Relaxed structures from a DFT study of an ordered monolayer of the thiol C11H24S (R-SH → RS* + H*, R = undecyl, H* on a surface anion) on bare monoclinic WO3(001)

They can include metastable forms, forms that only their symmetry keeps from distorting, and reference structures, such as a clean host or a free molecule. Many lattices were held, and may come from another functional. Learned potentials proposed many of the starting structures, and made any amorphous part.

A slab (22 C, 48 H, 48 O, 2 S and 16 W atoms), relaxed in rev-vdW-DF2 with the first 32 atoms held:
136
Lattice="5.1873 5.2081 0 -5.2289 5.2081 0 0 0 48" pbc="T T F"
O -1.098 1.441 1.007
O -0.805 6.32 1
O -2.29 4.812 2.746
O 2.88 4.854 2.699
W -1.08 6.256 2.661
W 4.048 6.331 2.661
O -4.856 5.127 2.781
O -2.564 7.489 2.782
O 0.109 2.528 3.24
O 0.368 5.108 3.168
O 2.628 7.508 3.171
O 0.051 7.768 3.194
W 1.564 3.659 3.407
W -3.744 3.763 3.408
O 4.067 5.947 4.964
O -1.424 6.228 4.976
O 1.916 3.687 5.095
O -3.694 4.072 5.104
W -1.072 1.102 6.664
O 0.459 2.131 6.727
O -2.209 2.538 6.728
O 0.05 4.708 6.725
W -1.014 6.202 6.665
O 0.395 7.387 6.666
O 2.626 5.152 7.223
O -2.19 7.699 7.233
O -0.018 9.959 7.222
W 1.601 3.622 7.293
W -3.709 3.694 7.293
O -2.533 5.107 7.284
O -0.984 1.367 8.868
O -0.675 6.237 8.857
O 1.204 3.575 9.013
O 1.5 8.46 9.001
O -2.036 4.604 10.63
O 3.128 4.644 10.554
W -1.024 6.175 10.594
W 4.215 6.157 10.591
O -4.633 5.127 10.67
O -2.557 7.251 10.661
O 0.555 5.153 11.103
O 2.668 7.223 11.095
O 0.02 7.741 11.136
O 0.083 2.489 11.208
W 1.587 3.589 11.171
W 1.592 8.756 11.17
O 4.188 5.794 12.767
O -1.314 6.072 12.784
O 1.99 3.607 12.893
O -3.488 3.871 12.904
W -0.872 0.878 14.507
W -0.93 6.119 14.511
O 0.61 7.169 14.523
O 0.668 1.934 14.586
O -1.936 2.446 14.679
O 0.124 4.555 14.666
O -1.955 7.66 14.994
O 0.099 9.755 14.981
W -3.488 3.502 15.115
W 1.703 3.525 15.107
O 2.744 5.106 15.096
O -2.43 5.065 15.173
O 1.427 3.396 16.819
O 1.615 8.351 16.811
H 0.718 1.12 17.316
S -0.633 1.183 17.327
H -1.354 4.017 17.345
H 3.825 4.085 17.301
H 0.846 6.017 17.268
S -0.48 6.273 17.339
C -0.996 4.697 18.127
C 4.205 4.753 18.085
H -0.066 9.549 18.436
H -0.091 4.254 18.565
H -2.944 5.432 18.729
H 2.309 5.463 18.842
H 2.31 2.969 19.019
H -2.921 2.962 19.056
C -2.065 4.936 19.186
C 3.199 4.923 19.219
C -2.503 3.621 19.837
C 2.753 3.589 19.819
H -1.68 5.635 19.953
H 3.634 5.571 20.004
H -1.614 3.099 20.24
H -1.594 8.241 20.192
H 0.621 1.955 20.603
H -4.364 4.443 20.591
H 0.923 4.439 20.608
H 0.587 7.166 20.628
C 1.74 3.772 20.95
C -3.531 3.808 20.952
C 1.138 2.458 21.446
C 1.09 7.691 21.466
H 2.22 4.302 21.796
H -3.074 4.367 21.792
H -3.279 6.979 21.755
H 1.922 7.031 21.78
H -0.638 3.351 22.308
H -1.021 6.05 22.281
H 4.19 6.059 22.261
H -0.7 8.554 22.328
C 0.163 2.646 22.608
C 0.112 7.863 22.627
C -0.465 1.343 23.1
C -0.497 6.551 23.121
H 0.335 0.639 23.4
H 0.692 3.136 23.449
H 0.312 5.859 23.425
H 0.632 8.362 23.468
H 2.611 4.941 23.947
H -2.24 2.238 23.957
H -2.6 4.926 23.961
H -2.279 7.436 23.972
C -1.434 1.543 24.266
C -1.472 6.745 24.284
C -2.089 5.444 24.796
C 3.135 5.451 24.779
H -0.906 2.048 25.099
H -1.284 4.759 25.127
H 3.94 4.761 25.096
H -0.948 7.252 25.118
H 1.017 3.82 25.649
H -3.887 6.331 25.603
H 1.35 6.34 25.614
H 0.974 9.019 25.652
C -3.081 5.654 25.942
C 2.158 5.658 25.937
C -3.685 4.348 26.457
C 1.557 4.351 26.452
H -2.904 3.673 26.843
H 2.342 3.671 26.822
H -2.572 6.18 26.77
H 2.68 6.176 26.763
H -4.408 4.527 27.27
H 0.846 4.525 27.275

A slab (22 C, 48 H, 48 O, 2 S and 16 W atoms), relaxed in rev-vdW-DF2 with the first 32 atoms held:
136
Lattice="5.1873 5.2081 0 -5.2289 5.2081 0 0 0 48" pbc="T T F"
O -1.098 1.441 1.007
O -0.805 6.32 1
O -2.29 4.812 2.746
O 2.88 4.854 2.699
W -1.08 6.256 2.661
W 4.048 6.331 2.661
O -4.856 5.127 2.781
O -2.564 7.489 2.782
O 0.109 2.528 3.24
O 0.368 5.108 3.168
O 2.628 7.508 3.171
O 0.051 7.768 3.194
W 1.564 3.659 3.407
W -3.744 3.763 3.408
O 4.067 5.947 4.964
O -1.424 6.228 4.976
O 1.916 3.687 5.095
O -3.694 4.072 5.104
W -1.072 1.102 6.664
O 0.459 2.131 6.727
O -2.209 2.538 6.728
O 0.05 4.708 6.725
W -1.014 6.202 6.665
O 0.395 7.387 6.666
O 2.626 5.152 7.223
O -2.19 7.699 7.233
O -0.018 9.959 7.222
W 1.601 3.622 7.293
W -3.709 3.694 7.293
O -2.533 5.107 7.284
O -0.984 1.367 8.868
O -0.675 6.237 8.857
O 1.215 3.586 9.015
O 1.504 8.491 9.007
O 3.139 4.648 10.594
W -1.015 6.199 10.596
W 4.198 6.186 10.597
O -2.036 4.622 10.691
O -4.636 5.154 10.731
O -2.567 7.256 10.669
O 2.644 7.227 11.048
O 0.561 5.171 11.102
O 0.004 7.771 11.084
O 0.062 2.52 11.187
W 1.585 3.597 11.183
W 1.584 8.78 11.178
O 4.149 5.911 12.797
O -1.25 6.176 12.797
O 1.945 3.589 12.913
O -3.52 3.754 12.93
W -1.005 6.138 14.545
W 4.28 6.078 14.549
O 0.633 1.941 14.678
O 0.066 4.561 14.697
O 0.583 7.134 14.746
O -1.955 2.451 14.868
O 0.042 9.735 14.924
O -2.532 5.083 14.995
O -1.998 7.681 15.049
O 2.692 5.116 15.064
W 1.638 3.545 15.15
W 1.655 8.686 15.168
O 1.392 3.486 16.875
O 1.593 8.609 16.9
H -0.265 4.674 17.31
S -1.145 5.71 17.35
S -0.552 0.713 17.405
H 0.788 0.903 17.357
H -1.534 2.882 17.676
H 0.698 7.097 18.055
H -1.537 8.396 18.143
C -0.994 2.218 18.361
C -0.213 6.732 18.542
H -0.052 2.703 18.65
C -1.086 7.888 19.014
H 2.491 6.443 19.262
H -2.981 3.738 19.369
H 0.056 6.066 19.38
H -2.887 6.782 19.546
H -0.423 8.639 19.48
C -1.87 1.901 19.568
H 1.773 3.999 19.703
C -2.176 7.493 20.011
C -2.446 3.19 20.166
H -1.287 1.343 20.325
C 2.304 3.506 20.542
H -1.617 3.851 20.488
H 3.044 4.246 20.905
H -1.713 6.949 20.86
H -4.546 4.751 21.008
H 1.004 7.446 21.036
H 0.543 2.499 21.323
C 1.794 8.159 21.341
H 0.12 4.982 21.438
C 1.326 3.2 21.674
C -4.049 4.234 21.854
C 0.676 4.461 22.244
H -3.268 4.932 22.213
H 2.337 7.664 22.17
H 1.863 2.669 22.485
H 1.469 5.166 22.562
H 4.138 5.751 22.647
H -0.65 8.483 22.605
C 0.121 9.192 22.967
H -1.06 3.493 23.105
H -1.45 5.99 23.116
C -0.271 4.204 23.415
C 4.67 5.252 23.482
H 0.251 0.765 23.822
H 0.624 8.681 23.811
C -0.916 5.485 23.945
H 0.283 3.702 24.234
H 2.918 4.261 24.278
H -0.125 6.19 24.262
H 2.437 6.727 24.345
C 3.686 4.981 24.621
H -3.061 7.034 24.737
H -2.672 4.538 24.787
C -1.89 5.257 25.101
C 3.001 6.235 25.162
H 4.221 4.474 25.449
H -1.418 1.758 25.482
C -2.552 6.546 25.59
H -1.357 4.774 25.944
H -1.769 7.255 25.918
H 1.297 5.211 26.011
H 0.77 7.696 26.057
C 2.054 5.952 26.329
H -4.355 5.632 26.414
C -3.552 6.322 26.723
C 1.361 7.21 26.852
H 1.206 2.058 27.041
H 2.623 5.472 27.147
H 2.097 7.948 27.211
H -3.059 5.88 27.605
H 0.677 6.983 27.685

A slab (22 C, 48 H, 48 O, 2 S and 16 W atoms), relaxed in rev-vdW-DF2 with the first 32 atoms held:
136
Lattice="5.1873 5.2081 0 -5.2289 5.2081 0 0 0 48" pbc="T T F"
O -1.098 1.441 1.007
O -0.805 6.32 1
O -2.29 4.812 2.746
O 2.88 4.854 2.699
W -1.08 6.256 2.661
W 4.048 6.331 2.661
O -4.856 5.127 2.781
O -2.564 7.489 2.782
O 0.109 2.528 3.24
O 0.368 5.108 3.168
O 2.628 7.508 3.171
O 0.051 7.768 3.194
W 1.564 3.659 3.407
W -3.744 3.763 3.408
O 4.067 5.947 4.964
O -1.424 6.228 4.976
O 1.916 3.687 5.095
O -3.694 4.072 5.104
W -1.072 1.102 6.664
O 0.459 2.131 6.727
O -2.209 2.538 6.728
O 0.05 4.708 6.725
W -1.014 6.202 6.665
O 0.395 7.387 6.666
O 2.626 5.152 7.223
O -2.19 7.699 7.233
O -0.018 9.959 7.222
W 1.601 3.622 7.293
W -3.709 3.694 7.293
O -2.533 5.107 7.284
O -0.984 1.367 8.868
O -0.675 6.237 8.857
O 1.205 3.573 9.013
O 1.495 8.46 9.001
O -2.038 4.599 10.63
O 3.128 4.64 10.554
W -1.021 6.166 10.594
W 4.208 6.158 10.591
O -4.637 5.126 10.677
O -2.557 7.245 10.665
O 0.556 5.147 11.104
O 2.663 7.221 11.087
O 0.016 7.736 11.139
O 0.082 2.487 11.208
W 1.59 3.58 11.173
W 1.584 8.755 11.171
O 4.175 5.804 12.763
O -1.316 6.058 12.785
O 1.995 3.595 12.895
O -3.488 3.86 12.905
W -0.874 0.877 14.503
W -0.942 6.081 14.512
O 0.602 7.147 14.527
O 0.67 1.923 14.583
O -1.946 2.429 14.698
O 0.126 4.534 14.67
O -1.951 7.635 15.015
O 0.085 9.743 14.96
W 1.715 3.513 15.114
O 2.75 5.086 15.099
W 1.67 8.68 15.111
O -2.439 5.04 15.152
O 1.43 3.373 16.824
O 1.574 8.372 16.815
H 0.756 0.995 17.263
S -0.583 1.167 17.338
H 3.828 4.09 17.293
H -1.563 4.045 17.357
S -0.458 6.195 17.367
H -1.572 6.945 17.558
C -1.096 4.659 18.135
C 4.183 4.754 18.092
H -0.195 4.13 18.481
H -0.113 9.539 18.496
H 2.244 5.457 18.742
H -2.938 5.489 18.9
H 2.249 2.985 19.026
H 2.18 8.194 19.105
C 3.128 4.95 19.175
C -2.067 4.918 19.279
C 2.694 3.626 19.808
C -2.556 3.606 19.899
H -1.591 5.556 20.048
H 3.525 5.628 19.954
H -1.649 8.296 20.197
H -1.688 3.037 20.283
H 0.579 1.984 20.624
H 0.853 4.468 20.58
H -4.39 4.469 20.672
H 0.52 7.187 20.688
C 1.678 3.819 20.935
C -3.57 3.811 21.024
C 1.096 2.505 21.456
C 1.023 7.704 21.531
H 2.152 4.371 21.771
H -3.311 7.041 21.77
H -3.095 4.352 21.866
H 1.841 7.03 21.851
H -0.677 3.401 22.32
H 4.156 6.108 22.288
H -1.089 6.07 22.356
H -0.774 8.576 22.372
C 0.125 2.699 22.621
C 0.038 7.89 22.684
C -0.501 1.399 23.124
C -0.569 6.582 23.191
H 0.3 0.698 23.431
H 0.656 3.196 23.457
H 0.243 5.896 23.503
H 0.553 8.4 23.522
H -2.275 2.303 23.974
H -2.655 4.948 24.046
H 2.568 5.008 23.982
H -2.358 7.463 24.028
C -1.471 1.609 24.287
C -1.546 6.783 24.349
C 3.097 5.521 24.81
C -2.152 5.483 24.877
H -0.942 2.12 25.117
H 3.902 4.831 25.127
H -1.341 4.811 25.22
H -1.027 7.305 25.178
H 0.982 3.897 25.704
H -3.96 6.366 25.667
H 1.315 6.413 25.652
H 0.925 9.049 25.732
C -3.151 5.697 26.015
C 2.127 5.735 25.973
C -3.749 4.392 26.538
C 1.533 4.428 26.498
H -2.649 6.233 26.842
H 2.655 6.259 26.792
H -2.965 3.729 26.939
H 2.324 3.75 26.859
H -4.482 4.571 27.341
H 0.833 4.603 27.331

A slab (11 C, 24 H, 48 O, 1 S and 16 W atoms), relaxed in rev-vdW-DF2 with the first 32 atoms held:
100
Lattice="5.1873 5.2081 0 -5.2289 5.2081 0 0 0 48" pbc="T T F"
O -1.098 1.441 1.007
O -0.805 6.32 1
O -2.29 4.812 2.746
O 2.88 4.854 2.699
W -1.08 6.256 2.661
W 4.048 6.331 2.661
O -4.856 5.127 2.781
O -2.564 7.489 2.782
O 0.109 2.528 3.24
O 0.368 5.108 3.168
O 2.628 7.508 3.171
O 0.051 7.768 3.194
W 1.564 3.659 3.407
W -3.744 3.763 3.408
O 4.067 5.947 4.964
O -1.424 6.228 4.976
O 1.916 3.687 5.095
O -3.694 4.072 5.104
W -1.072 1.102 6.664
O 0.459 2.131 6.727
O -2.209 2.538 6.728
O 0.05 4.708 6.725
W -1.014 6.202 6.665
O 0.395 7.387 6.666
O 2.626 5.152 7.223
O -2.19 7.699 7.233
O -0.018 9.959 7.222
W 1.601 3.622 7.293
W -3.709 3.694 7.293
O -2.533 5.107 7.284
O -0.984 1.367 8.868
O -0.675 6.237 8.857
O 1.212 3.576 9.015
O 1.546 8.473 9.003
W -0.943 0.939 10.582
O 3.137 4.652 10.578
O -4.608 5.14 10.645
W -0.994 6.224 10.599
O -2.016 4.634 10.731
O -2.551 7.267 10.688
O 0.036 7.776 11.045
O 0.566 5.169 11.09
O 2.694 7.227 11.142
O 0.081 2.493 11.214
W -3.549 3.555 11.186
W 1.583 3.598 11.194
O 4.277 5.711 12.772
O -1.174 6.23 12.802
O 1.939 3.634 12.923
O -3.602 3.816 12.93
W 4.278 6.067 14.485
O 0.082 2.441 14.64
W -1.055 6.207 14.564
O 2.717 7.167 14.696
O 0.528 5.129 14.791
O -2.008 4.612 14.887
O 0.07 7.693 14.901
O -2.56 7.241 14.975
O -4.661 5.096 15.138
W -3.504 3.493 15.196
W 1.57 3.612 15.203
O 3.169 4.674 15.212
O -3.316 3.377 16.906
O 1.283 3.489 16.899
H -0.883 8.346 16.966
H -2.637 6.263 17.397
S -1.299 6.049 17.479
C -0.792 7.754 17.886
H 4.498 5.085 18.054
H 0.282 7.643 18.094
H 2.684 3.43 18.81
H -0.325 2.113 18.935
C -1.47 8.51 19.02
C 4.462 4.669 19.082
H 0.291 9.72 19.37
H 2.815 5.956 19.649
H 0.12 4.488 19.813
C -0.494 1.794 19.983
C 3.843 5.728 19.991
H -1.373 7.974 19.977
H -2.04 3.275 20.294
H 0.509 1.554 20.391
H 0.529 6.892 20.737
C -1.087 2.965 20.764
C -0.139 4.165 20.839
H 3.751 5.343 21.024
H -1.644 5.694 21.127
H 0.811 3.845 21.31
C -0.712 5.349 21.618
H 0.877 9.267 21.633
C 0.26 6.523 21.747
H -1.341 2.636 21.79
H 1.209 6.167 22.194
H -1.263 8.002 22.18
H -1.009 5.012 22.63
C -0.284 7.682 22.586
C 0.665 8.879 22.643
H 1.63 8.598 23.094
H 0.244 9.705 23.239
H -0.49 7.319 23.609

A slab (11 C, 24 H, 48 O, 1 S and 16 W atoms), relaxed in rev-vdW-DF2 with the first 32 atoms held:
100
Lattice="5.1873 5.2081 0 -5.2289 5.2081 0 0 0 48" pbc="T T F"
O -1.098 1.441 1.007
O -0.805 6.32 1
O -2.29 4.812 2.746
O 2.88 4.854 2.699
W -1.08 6.256 2.661
W 4.048 6.331 2.661
O -4.856 5.127 2.781
O -2.564 7.489 2.782
O 0.109 2.528 3.24
O 0.368 5.108 3.168
O 2.628 7.508 3.171
O 0.051 7.768 3.194
W 1.564 3.659 3.407
W -3.744 3.763 3.408
O 4.067 5.947 4.964
O -1.424 6.228 4.976
O 1.916 3.687 5.095
O -3.694 4.072 5.104
W -1.072 1.102 6.664
O 0.459 2.131 6.727
O -2.209 2.538 6.728
O 0.05 4.708 6.725
W -1.014 6.202 6.665
O 0.395 7.387 6.666
O 2.626 5.152 7.223
O -2.19 7.699 7.233
O -0.018 9.959 7.222
W 1.601 3.622 7.293
W -3.709 3.694 7.293
O -2.533 5.107 7.284
O -0.984 1.367 8.868
O -0.675 6.237 8.857
O 1.201 3.575 9.013
O 1.519 8.443 8.998
O -2.03 4.604 10.637
O 3.119 4.645 10.559
O -4.621 5.109 10.617
W 4.239 6.131 10.576
W -1.023 6.186 10.595
O -2.552 7.258 10.659
O 0.546 5.144 11.116
O 2.695 7.217 11.145
O 0.037 7.735 11.127
O 0.088 2.465 11.215
W 1.578 3.586 11.189
W 1.621 8.74 11.174
O 4.281 5.67 12.739
O -1.327 6.099 12.79
O 1.972 3.592 12.909
O -3.51 3.91 12.9
W 4.313 6.023 14.452
W -0.944 6.164 14.52
O 0.578 7.234 14.487
O -1.948 2.378 14.565
O 0.605 1.947 14.708
O 0.164 4.615 14.667
O -2.02 7.638 15.035
W -3.447 3.479 15.114
O 2.8 5.084 15.138
O 0.146 9.804 15.117
W 1.65 3.536 15.181
O -2.372 5.017 15.157
O 1.764 8.232 16.78
O 1.362 3.494 16.884
H -3.447 5.779 17.281
S -0.489 6.449 17.294
H 0.67 5.76 17.436
H -1.51 4.292 17.742
H -0.418 10.008 18.058
C -1.559 5.284 18.214
C -2.992 5.8 18.285
H -3.003 6.856 18.606
H 2.516 4.04 18.929
H -3.553 3.879 19.102
C -0.135 10.301 19.089
H -0.388 0.946 19.208
H -1.125 5.216 19.223
C -3.812 4.942 19.252
H 0.272 3.253 19.773
H -0.588 8.377 19.945
C 2.813 4.319 19.957
H 2.496 5.372 20.092
C -0.899 9.431 20.086
H -3.525 5.19 20.293
H -1.999 2.468 20.563
C 0.549 3.525 20.81
H -2.842 7.591 20.827
H 0.241 4.582 20.945
C 2.066 3.435 20.956
H -0.597 9.703 21.117
C -1.745 2.752 21.602
H 0.083 1.596 21.673
H -2.052 3.809 21.709
C -0.231 2.651 21.79
H 2.355 3.714 21.988
H 1.562 7.172 22.397
H 2.93 6.036 22.495
C 2.646 7.098 22.581
H 0.031 2.934 22.828
H 2.832 7.407 23.623
